Relaxed surfaces of MnAs2 (Pa-3)

Miller indices refer to the conventional cell with roughly a = 6.0 Å. A slab's termination, or an adsorbate's site, needn't be the most stable one. Unless it was free, the lattice is the bulk crystal's, which may come from another functional.

A (100) slab (16 As and 8 Mn atoms, net moment 24.2 μB), relaxed in r2SCAN:
24
Lattice="6.0635 0 0 0 6.0635 0 0 0 24.78" pbc="T T F"
As 2.214 2.076 7.239
As 0.817 5.108 7.239
Mn 0.039 2.943 8.069
Mn 2.993 5.974 8.069
As 5.396 0.573 8.419
As 3.699 3.605 8.419
As 2.303 0.879 10.24
As 0.729 3.91 10.24
Mn 6.018 0.153 10.861
Mn 3.077 3.185 10.861
As 5.373 2.47 11.587
As 3.722 5.502 11.587
As 2.342 2.47 13.193
As 0.69 5.502 13.193
Mn 2.987 0.153 13.919
Mn 0.045 3.185 13.919
As 5.335 0.879 14.54
As 3.761 3.91 14.54
As 2.364 0.573 16.361
As 0.667 3.605 16.361
Mn 3.071 2.943 16.711
Mn 6.025 5.974 16.711
As 5.246 2.076 17.541
As 3.849 5.108 17.541

A (111) slab (48 As and 24 Mn atoms, net moment 80 μB), relaxed in r2SCAN with the first 26 atoms held:
72
Lattice="8.5751 0 0 0 14.8526 0 0 0 24.7824" pbc="T T F"
As 4.288 2.475 10.641
As 0 9.902 10.641
Mn 0 0 11.175
Mn 4.288 0 11.175
Mn 2.144 3.713 11.175
Mn 6.431 3.713 11.175
Mn 0 7.426 11.175
Mn 4.288 7.426 11.175
Mn 2.144 11.139 11.175
Mn 6.431 11.139 11.175
As 0 4.951 11.709
As 4.288 12.377 11.709
As 6.431 0.091 12.52
As 1.151 1.811 12.52
As 5.281 5.524 12.52
As 2.144 7.517 12.52
As 5.438 9.237 12.52
As 0.993 12.951 12.52
As 3.137 0.664 13.331
As 6.431 2.385 13.331
As 3.294 4.377 13.331
As 7.425 8.091 13.331
As 2.144 9.811 13.331
As 7.582 11.804 13.331
As 0 4.951 14.142
As 4.288 12.377 14.142
As 3.915 2.23 6.371
As 4.158 14.753 6.627
As 8.171 0.39 6.943
As 8.516 10.572 6.986
Mn 1.971 1.158 7.629
Mn 5.909 1.484 7.805
Mn 8.356 12.878 7.881
Mn 3.594 3.61 8.519
As 6.01 3.919 8.56
Mn 1.372 9.381 8.58
Mn 7.131 9.461 8.629
Mn 4.412 13.286 8.706
As 1.019 3.427 8.829
As 1.183 6.911 8.91
As 5.159 10.82 8.895
As 2.025 12.402 8.937
As 8.1 1.438 9.149
Mn 7.846 5.379 9.076
As 6.438 7.322 9.715
As 3.114 5.7 9.775
As 6.795 13.422 9.803
As 2.264 14.697 9.775
As 3.456 9.4 9.858
Mn 4.282 2.503 14.62
Mn 0 9.879 14.64
Mn 4.199 9.833 14.724
Mn 6.423 13.533 14.719
Mn 2.218 13.683 14.717
Mn 8.451 2.399 14.801
Mn 2.239 6.118 14.765
Mn 6.474 6.322 14.778
As 4.306 7.409 15.182
As 8.569 14.642 15.331
As 5.298 0.636 15.897
As 2.17 2.465 15.937
As 5.431 4.278 15.936
As 6.457 10.081 15.867
As 1.269 11.662 15.896
As 1.105 8.093 16.002
As 3.042 0.301 16.806
As 3.114 4.579 16.793
As 7.342 7.925 16.798
As 6.752 2.413 16.852
As 2.657 9.863 16.856
As 6.224 12.264 16.961
As 8.49 13.135 17.35

A (210) slab (32 As and 16 Mn atoms, net moment 54 μB), relaxed in r2SCAN with the first 18 atoms held:
48
Lattice="6.0635 0 0 0 13.5585 0 0 0 25.1268" pbc="T T F"
As 2.329 3.654 10.579
As 0.702 10.433 10.579
As 0.702 0.314 10.679
As 2.329 7.093 10.679
Mn 3.032 0 11.621
Mn 0 6.779 11.621
As 3.734 6.465 12.563
As 5.361 13.244 12.563
As 5.361 3.125 12.663
As 3.734 9.905 12.663
Mn 3.032 4.068 12.977
Mn 0 10.847 12.977
As 0.702 5.01 13.291
As 2.329 11.789 13.291
As 2.329 1.67 13.391
As 0.702 8.449 13.391
Mn 0 1.356 14.333
Mn 3.032 8.135 14.333
As 5.747 11.216 6.713
As 5.081 0.004 6.932
As 3.768 7.256 7.131
As 2.048 11.382 7.095
As 0.867 5.47 7.759
Mn 0.002 7.786 7.815
As 2.236 8.998 7.991
As 0.806 1.219 8.068
Mn 2.909 13.457 8.325
Mn 3.076 5.533 8.894
Mn 0.1 12.235 8.946
As 5.462 5.108 9.664
As 3.727 1.756 9.926
As 3.86 11.856 9.891
As 5.3 8.591 10.02
Mn 6.054 2.693 10.217
Mn 3.009 9.513 10.306
As 5.319 7.744 15.276
Mn 1.327 10.229 15.278
As 5.341 11.672 15.296
As 3.737 1.358 15.449
Mn 2.032 3.175 15.402
As 3.772 4.78 15.38
Mn 0.096 5.339 15.696
Mn 3.025 12.516 15.685
As 2.239 6.512 16.145
As 0.76 13.325 16.262
As 0.015 2.898 16.538
As 3.127 10.299 16.921
As 5.52 9.492 16.96

A (110) slab (24 As and 12 Mn atoms, net moment 37.5 μB), relaxed in r2SCAN with the first 12 atoms held:
36
Lattice="6.0635 0 0 0 8.5751 0 0 0 26.1495" pbc="T T F"
As 5.361 1.151 11.428
Mn 3.032 2.144 11.428
As 0.702 3.137 11.428
Mn 3.032 6.431 11.428
As 5.361 6.431 12.421
As 2.329 0 12.578
Mn 0 0 13.571
As 3.734 3.294 13.571
Mn 0 4.288 13.571
As 2.329 5.281 13.571
As 3.734 0 14.565
As 0.702 2.144 14.722
As 4.55 5.153 7.09
As 1.521 3.521 7.179
As 0.453 6.636 7.665
As 5.763 2.002 7.84
Mn 3.619 3.008 8.209
Mn 2.576 5.582 8.44
As 2.384 1.041 9.239
Mn 6.038 4.27 9.216
Mn 0.049 0.005 9.284
As 3.78 7.63 9.289
As 3.77 4.263 10.307
As 0.713 6.399 10.371
As 5.349 5.487 15.584
As 0.77 7.394 15.64
Mn 3.053 6.422 15.669
Mn 3.031 2.149 15.825
As 5.385 2.076 16.776
As 2.609 4.43 17.126
Mn 0.156 4.306 17.569
As 3.648 7.696 17.738
Mn 6.055 8.367 17.76
As 2.095 1.002 17.948
As 5.994 6.189 19.094
As 3.563 5.705 19.167

A (302) slab (56 As and 28 Mn atoms, net moment 91.7 μB), relaxed in r2SCAN:
84
Lattice="6.0635 0 0 0 21.8624 0 0 0 26.0521" pbc="T T F"
As 5.44 11.703 7.63
As 0.543 2.503 7.702
As 3.11 0.637 7.773
As 3.211 12.66 7.92
As 5.253 6.378 7.982
As 4.255 17.288 8.089
As 2.451 18.971 8.351
Mn 3.039 7.313 8.539
As 0.659 8.194 8.461
As 1.233 15.75 8.704
Mn 5.238 0.822 8.88
Mn 2.736 2.836 8.883
Mn 0.104 13.626 8.992
Mn 0.279 17.822 9.322
As 2.18 5.214 9.421
As 5.357 20.099 9.53
As 5.202 3.297 9.551
Mn 6.015 10.278 9.62
As 2.301 11.141 9.649
Mn 3.113 20.978 9.707
As 3.796 9.273 9.793
As 3.894 14.163 9.782
Mn 3.114 16.52 10.182
Mn 5.968 5.762 10.339
As 0.928 21.703 10.421
As 2.224 18.772 10.836
As 0.754 8.209 11.072
As 2.288 2.567 11.315
As 3.632 5.998 11.27
As 0.816 13.539 11.344
As 5.271 16.978 11.353
Mn 3.098 12.562 11.545
Mn 5.946 1.853 11.561
As 5.412 11.619 11.636
As 3.749 0.642 11.66
Mn 5.934 19.343 12.018
Mn 3.046 8.414 12.064
As 2.308 16.031 12.61
As 0.668 5.167 12.708
As 0.613 21.658 12.889
As 5.328 8.642 13.031
As 2.297 10.698 13.021
Mn 6.032 15.153 12.998
Mn 3 4.187 13.054
As 3.645 19.545 13.163
As 3.7 14.173 13.344
As 5.34 3.309 13.442
Mn 0.014 10.926 13.988
Mn 2.902 21.86 14.034
As 2.38 7.721 14.416
As 0.717 18.698 14.392
Mn 0.066 6.778 14.507
Mn 2.914 17.487 14.491
As 2.24 2.362 14.7
As 3.848 5.801 14.708
As 5.319 16.773 14.738
As 0.6 13.342 14.782
As 3.786 11.131 14.98
As 5.256 0.568 15.216
As 3.96 19.5 15.631
Mn 2.936 13.578 15.713
Mn 0.083 2.82 15.87
As 0.863 5.177 16.27
As 0.764 10.067 16.259
Mn 0.081 20.224 16.345
As 5.333 8.199 16.404
Mn 2.983 9.062 16.432
As 2.171 16.042 16.501
As 2.326 21.104 16.522
As 5.212 14.126 16.631
Mn 3.311 1.517 16.73
Mn 3.136 5.714 17.06
Mn 5.767 16.504 17.169
Mn 2.206 18.518 17.172
As 4.265 3.59 17.348
Mn 0.007 12.027 17.513
As 3.691 11.146 17.591
As 5.483 0.369 17.701
As 1.224 2.052 17.963
As 0.179 6.68 18.132
As 2.222 12.962 18.07
As 0.078 18.703 18.279
As 2.408 7.637 18.422
As 3.574 16.837 18.35
